Relaxed structures: amorphous Zr51Si32Hf17 oxide

A learned potential made each cell by melting and quenching, and DFT then relaxed it at 0 K.

A cell of the glass, with its volume free (Hf6O68Si11Zr17), relaxed in r2SCAN+rVV10:
102
Lattice="11.0418 0 0 0 11.0418 0 0 0 11.0418" pbc="T T T"
Zr 3.315 6.926 0.092
O 8.63 9.871 0.112
O 8.85 6.32 0.209
O 2.288 8.478 0.539
Si 2.074 1.382 0.726
Zr 10.061 2.416 1.039
O 1.657 5.57 1.041
O 3.415 2.315 1.238
O 10.088 4.401 1.232
Zr 10.782 6.391 1.241
Si 4.986 1.582 1.358
Hf 7.969 4.825 1.395
O 10.527 8.752 1.44
Si 9.402 9.919 1.541
O 4.069 5.463 1.617
O 4.754 7.917 1.573
O 10.12 0.359 1.713
O 8.225 2.658 1.723
O 1.76 0.129 1.789
O 4.767 0.036 1.863
O 1.097 2.465 1.874
O 6.643 6.187 1.926
Hf 1.401 9.11 2.165
Zr 2.415 4.182 2.341
Si 5.149 6.489 2.325
O 5.765 2.384 2.507
O 8.453 9.611 2.801
O 0.82 7.257 2.881
Zr 4.636 9.457 3.021
O 9.352 6.269 3.086
Zr 0.503 1.055 3.365
O 7.697 4.487 3.484
O 2.869 8.888 3.464
Zr 7.523 2.396 3.616
O 0.719 4.577 3.614
O 9.78 1.905 3.805
O 4.836 6.712 3.881
O 0.49 10.133 3.871
O 3.069 3.613 4.121
O 7.267 0.457 4.251
Si 8.173 5.847 4.341
Zr 11.009 6.453 4.481
O 7.572 7.397 4.608
O 5.92 9.257 4.617
Zr 8.04 9.451 4.708
O 3.87 10.847 4.793
O 10.118 8.328 5.135
O 0.928 1.804 5.17
Hf 1.543 3.811 5.383
Si 10.954 9.696 5.358
Zr 5.66 0.389 5.533
O 9.395 5.53 5.457
O 1.635 5.931 5.518
O 5.488 2.368 5.572
O 8.233 2.847 5.553
O 9.766 10.777 5.631
O 6.982 5.363 5.678
Zr 5.679 7.019 5.716
Zr 9.909 1.831 5.992
O 3.606 7.906 6.4
O 1.12 9.698 6.386
Hf 3.133 9.797 6.389
O 7.293 10.347 6.582
O 10.754 3.595 6.717
O 4.66 5.594 6.818
Hf 8.322 4.434 6.931
Zr 4.78 3.552 6.995
O 2.688 4.083 7.018
Hf 2.707 6.214 7.196
O 4.808 10.695 7.206
O 6.215 7.823 7.45
O 0.771 6.584 7.808
O 0.266 1.214 7.904
O 8.82 2.625 7.93
O 6.549 3.813 8.006
Si 7.255 10.554 8.182
O 2.796 10.375 8.348
O 4.156 2.202 8.381
O 6.601 0.956 8.544
O 8.771 5.455 8.637
O 8.797 10.536 8.66
Zr 10.655 2.896 8.817
Si 5.896 8.008 9.021
Zr 1.202 0.056 9.231
Zr 4.525 0.49 9.152
O 9.075 8.026 9.203
O 6.309 9.628 9.197
Si 0.884 6.03 9.307
O 2.569 6.028 9.384
O 0.471 4.479 9.511
Zr 7.239 2.693 9.595
O 4.429 7.816 9.638
Si 8.414 6.628 9.708
O 6.828 6.955 9.818
Si 9.395 9.495 9.757
O 10.974 9.79 9.861
O 9.231 2.387 10.277
O 0.22 6.945 10.426
O 2.872 0.545 10.531
O 0.774 1.704 10.638
O 5.6 1.552 10.859
O 7 4.128 10.87

A cell of the glass, with its volume free (Hf5O66Si11Zr17), relaxed in r2SCAN+rVV10:
99
Lattice="10.8995 0 0 0 10.8995 0 0 0 10.8995" pbc="T T T"
Si 4.014 2.697 0.356
O 7.851 4.066 0.403
Zr 5.133 7.658 0.412
O 0.585 3.559 0.481
O 10.453 8.488 0.638
O 8.696 1.551 0.71
O 6.336 6.201 0.77
O 1.68 5.824 1.024
O 5.313 2.036 1.151
Si 7.643 5.398 1.245
O 8.933 6.394 1.17
O 3.245 3.753 1.343
Zr 1.634 7.76 1.331
Si 1.676 4.283 1.401
O 3.675 7.613 1.815
Si 9.625 7.695 1.789
O 0.102 1.411 1.944
O 1.776 9.497 2.282
O 8.59 8.729 2.442
O 7.054 0.036 2.559
Zr 9.014 1.307 2.737
O 3.992 10.896 2.669
O 7.448 5.038 2.814
O 10.864 7.269 2.796
O 5.993 8.428 2.756
O 1.5 4.04 3.029
Si 7.248 9.393 3.049
Hf 5.424 1.338 3.057
O 7.4 2.402 3.315
Si 2.727 10.186 3.37
Zr 1.16 1.981 3.582
O 5.299 3.408 3.633
Si 6.86 3.907 3.782
O 10.074 2.831 3.913
Zr 4.536 7.584 3.947
O 3.248 2.323 3.975
O 9.679 0.015 4.069
Zr 3.462 4.479 4.123
O 5.008 5.759 4.183
O 2.489 6.448 4.171
O 1.858 0.272 4.332
O 3.256 9.122 4.524
O 7.544 9.545 4.65
Hf 0.593 6.895 4.778
O 5.303 0.601 5.042
O 0.618 8.946 5.112
O 7.362 4.182 5.253
Si 10.429 3.361 5.404
Zr 9.561 9.539 5.517
O 10.769 4.972 5.587
O 9.614 7.375 5.59
O 1.016 2.66 5.667
O 5.47 8.256 5.806
Zr 3.791 1.829 5.952
O 3.225 4.005 6.039
Zr 6.287 10.143 6.215
Zr 2.185 9.256 6.421
O 9.529 2.749 6.551
O 5.47 2.661 6.693
O 1.164 7.13 6.796
O 3.076 0.133 6.897
Zr 7.619 3.235 6.965
O 7.972 8.987 6.975
O 7.543 0.785 7.101
O 9.985 10.752 7.136
Zr 9.905 6.182 7.302
O 3.393 7.901 7.328
O 5.449 5.565 7.416
O 8.474 5.018 7.548
Zr 1.517 3.673 7.663
Hf 5.363 7.447 7.776
O 3.187 2.37 7.964
Si 8.815 0.476 8.095
O 5.625 9.682 8.107
Hf 4.771 3.892 8.185
O 1.305 9.695 8.211
O 0.514 5.304 8.4
Si 8.193 8.59 8.528
O 2.954 4.869 8.6
Zr 2.246 6.737 8.606
O 9.669 7.835 8.641
O 6.776 3.447 8.75
O 0.774 2.29 8.851
Zr 2.308 0.676 8.98
O 7.031 7.63 9.021
O 8.962 1.736 9.111
O 8.671 10.041 9.219
O 6.035 0.868 9.645
O 4.24 7.149 9.572
Si 5.308 10.347 9.608
Hf 10.898 9.233 9.663
O 3.698 10.34 9.655
O 1.538 7.936 10.142
O 4.889 3.522 10.185
O 0.528 0.135 10.287
Zr 7.014 2.429 10.454
O 2.893 1.733 10.66
Zr 10.562 1.918 10.728
O 5.862 9.416 10.812

A cell of the glass, with its volume free (Hf6O66Si10Zr17), relaxed in r2SCAN+rVV10:
99
Lattice="10.7626 0 0 0 10.7626 0 0 0 10.7626" pbc="T T T"
Si 9.725 7.276 0.083
O 3.925 2.137 0.171
O 2.307 9.15 0.255
O 5.484 9.656 0.266
O 0.049 3.504 0.387
O 7.156 3.943 0.659
O 8.255 7.976 0.669
O 10.062 10.247 0.684
Zr 5.276 0.833 0.802
O 2.647 4.276 1.071
Hf 1.409 10.714 1.106
O 5.817 7.34 1.347
Hf 4.014 8.469 1.313
Zr 8.94 4.414 1.401
O 10.636 7.618 1.386
O 7.471 0.397 1.477
Si 7.291 7.33 1.945
O 3.637 10.547 1.951
O 2.798 6.771 2.104
Si 3.205 5.178 2.303
O 7.99 5.959 2.371
Hf 9.511 9.25 2.381
O 1.259 1.529 2.494
O 10.642 5.126 2.465
O 5.499 1.434 2.687
O 9.287 2.868 2.701
O 4.701 4.79 2.725
O 0.822 9.62 2.769
O 7.668 8.476 3.048
Hf 0.562 3.311 3.153
Zr 0.759 6.788 3.184
Zr 7.669 1.467 3.312
O 4.521 8.592 3.374
O 9.402 0.13 3.502
O 2.217 4.647 3.54
Zr 4.518 0.108 3.929
O 9.946 7.815 3.874
O 6.758 3.2 4.094
Hf 0.645 0.3 4.212
O 6.572 0.081 4.496
Zr 4.778 4.011 4.616
Si 4.784 7.593 4.661
O 2.603 10.616 4.828
O 0.388 2.285 4.863
O 3.995 6.194 4.909
O 6.307 7.197 4.86
O 1.766 7.572 4.867
O 4.269 1.93 5.028
O 0.326 5.413 5.036
Zr 8.254 7.438 4.984
O 8.526 5.427 5.333
O 8.558 1.735 5.351
O 0.177 9.903 5.748
O 4.333 8.776 5.757
Hf 7.61 3.624 5.863
Zr 2.187 5.812 5.994
O 3.094 3.973 6.138
O 5.858 4.43 6.169
O 8.197 9.067 6.198
Zr 7.515 0.2 6.337
Si 10.019 5.425 6.323
Zr 2.022 9.094 6.254
O 9.511 3.857 6.74
O 9.613 7.034 6.723
Zr 3.285 2.128 6.827
Zr 10.378 1.932 6.894
O 5.645 10.65 7.022
O 1.511 1.347 7.076
O 7.104 2.05 7.274
O 2.636 7.207 7.318
Si 4.846 9.286 7.26
O 0.576 5.354 7.473
O 9.331 0.319 7.638
Zr 9.699 8.939 7.731
O 5.671 8.113 7.935
O 3.407 9.665 7.902
O 0.947 9.076 8.009
O 4.614 2.223 8.258
Si 6.185 2.282 8.592
O 10.752 2.899 8.676
O 6.693 3.779 8.906
O 7.82 9.372 9.091
Zr 2.4 8.061 9.231
O 2.454 3.797 9.315
Zr 0.723 4.847 9.463
O 10.016 8.008 9.484
O 6.493 1.231 9.815
Zr 6.251 8.021 9.831
O 6.879 6.154 9.873
O 1.557 6.489 10.016
O 4.19 7.653 10.139
Si 10.668 2.218 10.151
Si 6.358 4.672 10.209
O 1.059 1.134 10.342
O 9.131 1.792 10.253
Zr 8.283 0.067 10.434
O 4.758 4.624 10.416
Si 3.477 3.647 10.559
O 9.64 5.678 10.575

A cell of the glass, with its volume free (Hf6O68Si11Zr17), relaxed in r2SCAN+rVV10:
102
Lattice="11.0568 0 0 0 11.0568 0 0 0 11.0568" pbc="T T T"
O 8.355 8.534 0.032
Hf 2.449 1.504 0.054
O 5.886 4.949 0.086
O 0.7 2.429 0.379
O 3.474 3.374 0.558
Zr 9.991 7.375 0.813
O 11.019 9.276 0.82
O 5.753 1.877 0.914
Zr 7.774 4.54 0.942
O 9.479 3.33 1.006
Zr 4.902 6.569 1.015
O 5.481 8.815 1.162
O 7.034 6.643 1.461
O 3.459 0.738 1.574
O 2.54 8.188 1.677
Si 3.381 3.901 2.135
Hf 7.291 8.548 2.082
Si 4.801 1.473 2.175
Zr 11.044 3.106 2.328
O 4.021 5.379 2.291
O 10.191 5.953 2.275
Hf 10.207 10.213 2.428
O 8.015 10.589 2.409
O 1.818 3.817 2.573
O 9.3 8.373 2.557
O 10.963 1.151 2.653
O 7.074 4.126 2.707
O 4.287 2.81 2.967
O 5.699 0.577 3.235
Si 2.249 8.757 3.159
O 1.09 9.929 3.192
Si 7.305 0.468 3.546
O 9.802 4.01 3.741
O 8.071 1.834 3.769
Si 9.73 5.642 3.783
O 6.456 8.174 3.811
O 3.604 9.266 3.853
O 1.576 7.57 4.097
O 8.244 5.844 4.418
O 10.002 10.568 4.427
Zr 7.776 3.665 4.482
Hf 0.725 0.696 4.574
O 2.651 0.614 4.815
O 10.559 6.295 5.019
O 7.439 10.779 5.026
O 0.341 2.535 5.153
Si 0.635 7.393 5.38
Si 6.696 7.986 5.374
O 3.916 6.056 5.601
Zr 3.739 10.252 5.569
O 8.285 8.239 5.78
O 6.464 3.709 6.058
O 11.028 8.659 6.075
O 5.77 9.182 6.101
O 6.419 6.602 6.15
O 8.985 4.206 6.349
Zr 9.481 9.971 6.297
O 5.286 0.539 6.398
O 3.039 8.62 6.427
Si 6.556 10.611 6.38
O 0.112 0.345 6.508
Hf 8.499 6.178 6.6
O 1.501 6.635 6.59
Si 3.117 7.046 6.569
O 3.74 3.366 6.694
Zr 5.021 4.902 6.84
O 8.729 1.713 6.937
Zr 10.54 2.433 6.995
O 2.819 0.133 7.436
O 7.638 10.492 7.525
Hf 4.11 1.735 7.637
O 9.975 6.394 7.89
Zr 7.751 3.25 7.973
O 3.746 6.633 8.029
O 7.243 5.317 8.146
O 10.068 9.962 8.31
Zr 1.01 10.703 8.341
O 5.928 2.327 8.411
O 8.018 8.041 8.484
O 9.695 3.444 8.706
Zr 0.613 6.766 8.677
O 0.369 1.602 8.751
O 1.4 8.657 8.849
O 4.489 4.517 8.985
O 1.811 5.179 8.968
Si 3.334 5.614 9.298
Zr 8.302 9.951 9.506
O 3.697 1.823 9.598
Zr 7.419 6.736 9.699
O 6.319 10.187 9.987
O 5.646 7.588 10.107
O 7.539 3.251 10.2
Zr 9.996 2.272 10.322
O 9.115 0.524 10.411
Zr 5.398 3.037 10.362
O 3.722 9.411 10.361
O 1.546 10.876 10.371
Si 5.267 9.14 10.59
O 3.4 6.393 10.699
O 0.538 7.08 10.69
O 8.925 5.903 10.819
Zr 1.846 8.848 10.916

A cell of the glass, with its volume free (Hf5O66Si11Zr17), relaxed in r2SCAN+rVV10:
99
Lattice="10.7837 0 0 0 10.7837 0 0 0 10.7837" pbc="T T T"
O 7.888 6.973 0.088
Zr 7.154 8.812 0.116
Si 8.545 3.298 0.402
Zr 9.781 6.19 0.558
O 1.455 10.41 0.609
O 0.581 2.022 0.711
O 5.06 4.961 0.755
Zr 10.358 0.309 0.877
Hf 2.608 1.35 0.941
O 10.628 7.95 1.198
Hf 1.895 8.528 1.182
O 8.659 9.689 1.162
O 8.647 1.918 1.331
O 8.406 4.594 1.4
Hf 6.476 1.286 1.47
O 4.604 1.824 1.497
O 5.804 7.668 1.479
O 0.34 5.406 1.834
Zr 6.657 5.809 1.934
O 3.624 9.27 1.939
O 6.128 10.057 1.936
O 2.541 3.308 1.951
O 6.496 3.45 2.411
Si 5.104 8.869 2.382
Zr 4.417 3.688 2.537
O 8.248 6.845 2.709
O 2.307 7.131 2.705
O 0.38 9.887 2.784
Zr 9.39 8.699 2.913
O 2.161 0.964 3.001
Si 1.014 6.19 3.06
O 10.315 3.197 3.197
O 5.04 5.558 3.332
O 6.943 1.275 3.445
Zr 8.389 3.013 3.41
O 8.926 10.489 3.712
Zr 1.386 2.905 3.771
O 10.653 7.141 3.773
O 5.192 8.339 3.943
Si 1.247 10.731 3.918
O 1.715 5.103 4.06
O 3.698 2.993 4.33
O 8.13 4.583 4.544
Si 7.849 0.503 4.555
Zr 3.657 6.65 4.59
O 0.424 1.122 4.694
O 8.36 8.307 4.783
Zr 9.004 6.385 4.906
O 1.911 9.687 4.911
O 8.569 1.842 5.17
O 2.01 7.205 5.536
O 6.94 10.486 5.643
Hf 6.49 8.181 5.658
O 1.017 3.364 5.773
Si 4.154 3.418 5.867
O 5.762 3.487 5.943
O 3.531 4.951 5.96
O 7.314 6.379 6.154
O 4.671 7.331 6.206
O 10.308 5.985 6.273
Zr 1.393 5.333 6.396
Zr 10.506 1.901 6.586
Zr 7.536 4.178 6.647
Zr 1.525 8.967 6.805
O 3.479 2.367 6.913
O 9.287 3.401 7.046
O 1.214 0.241 7.127
O 9.096 0.319 7.382
O 6.125 8.941 7.432
Hf 6.984 0.086 7.668
O 10.533 8.849 7.837
O 2.28 7.043 7.949
O 3.116 9.536 7.876
O 6.923 2.131 8.031
Zr 2.716 1.078 8.216
Zr 4.359 7.908 8.179
O 5.02 0.42 8.263
O 1.464 4.809 8.311
O 0.736 2.237 8.355
O 7.109 4.644 8.541
Si 9.597 9.977 8.492
O 8.07 9.518 8.997
Si 6.444 3.28 9.074
O 4.774 6.245 9.171
O 4.87 3.579 9.341
Si 1.849 6.286 9.38
Zr 0.957 3.496 9.826
O 5.261 8.957 9.845
Si 4.995 10.57 9.758
O 10.171 10.779 9.764
O 2.621 2.347 9.935
O 0.295 6.14 9.892
Si 4.367 4.972 10.065
O 9.697 3.784 10.219
O 3.572 0.17 10.297
O 2.735 5.082 10.263
O 2.386 7.591 10.343
O 6.405 0.311 10.42
O 7.076 2.909 10.56

A cell of the glass, with its volume free (Hf6O66Si10Zr17), relaxed in r2SCAN+rVV10:
99
Lattice="10.8262 0 0 0 10.8262 0 0 0 10.8262" pbc="T T T"
Si 4.586 3.569 0.126
O 3.382 2.481 0.187
O 9.953 6.555 0.349
O 4.05 5.118 0.354
O 7.313 6.419 0.422
Zr 1.59 9.892 0.371
O 1.465 7.535 0.615
Hf 6.672 8.235 0.92
Zr 8.386 0.396 1.499
O 5.134 9.362 1.454
O 0.457 0.501 1.61
O 6.74 1.234 1.571
O 5.35 3.533 1.587
O 3.827 7.223 1.695
Zr 0.25 2.843 1.845
O 2.616 9.652 2.098
Zr 0.171 6.788 2.154
O 0.274 4.806 2.302
Si 3.946 8.736 2.298
O 7.773 9.349 2.263
O 9.178 2.476 2.473
Zr 4.61 5.361 2.507
O 6.297 6.849 2.617
O 10.782 8.922 2.653
O 9.006 6.913 2.961
Si 0.173 10.521 3.009
Zr 5.657 2.045 3.056
O 2.873 4.969 3.065
O 4.224 0.821 3.209
O 9.446 0.049 3.375
O 1.317 2.666 3.448
Si 7.555 6.353 3.544
O 7.522 4.752 3.685
O 4.061 8.72 3.917
Zr 8.88 8.87 3.892
O 5.066 3.738 4.11
O 1.051 6.705 4.103
O 1.125 10.761 4.246
Hf 8.605 3.224 4.367
Zr 1.317 4.448 4.386
O 7.138 1.729 4.455
Zr 3.083 10.667 4.486
O 10.075 4.445 4.82
O 4.871 6.148 4.781
O 7.473 7.368 4.835
Si 4.57 4.633 5.346
O 7.719 9.754 5.284
O 10.026 8.374 5.593
O 2.993 4.367 5.654
O 9.505 1.51 5.82
Hf 4.538 7.983 5.779
O 3.319 1.169 5.945
O 5.049 10.1 5.878
Hf 1.116 7.585 5.956
O 2.548 9.209 6.061
Zr 7.659 0.666 6.252
O 0.752 3.084 6.277
O 8.056 3.631 6.492
O 0.965 5.653 6.636
O 3.122 6.918 6.602
O 8.942 6.218 6.726
Hf 8.258 8.021 6.711
Si 4.555 0.547 6.805
Si 10.813 1.782 6.805
O 5.118 4.351 6.841
O 5.798 1.59 6.916
Zr 9.969 4.606 6.986
O 0.672 0.424 7.291
O 6.036 7.674 7.275
O 8.446 10.006 7.545
Zr 2.755 4.984 7.674
O 0.795 8.33 7.874
Zr 6.56 3.411 7.959
Zr 2.094 10.041 8.018
O 10.177 2.501 8.212
O 3.967 10.758 8.16
O 7.766 1.594 8.29
O 6.876 5.59 8.631
Si 5.742 6.76 8.628
O 2.468 3.219 8.667
O 4.288 6.043 8.676
O 10.261 5.434 8.863
O 8.83 7.783 8.913
Si 8.952 2.158 9.251
O 1.96 6.065 9.311
Hf 9.002 9.756 9.391
O 5.47 3.335 9.644
Zr 0.301 7.19 9.582
O 8.331 3.575 9.735
O 2.701 8.918 9.748
O 1.885 0.656 9.828
Si 2.112 2.313 9.976
Zr 8.505 5.644 9.982
O 5.479 7.708 9.958
O 10.741 9.311 10.245
O 9.245 0.995 10.357
Zr 3.403 6.992 10.425
O 0.805 2.871 10.749
O 7.631 9.764 10.733
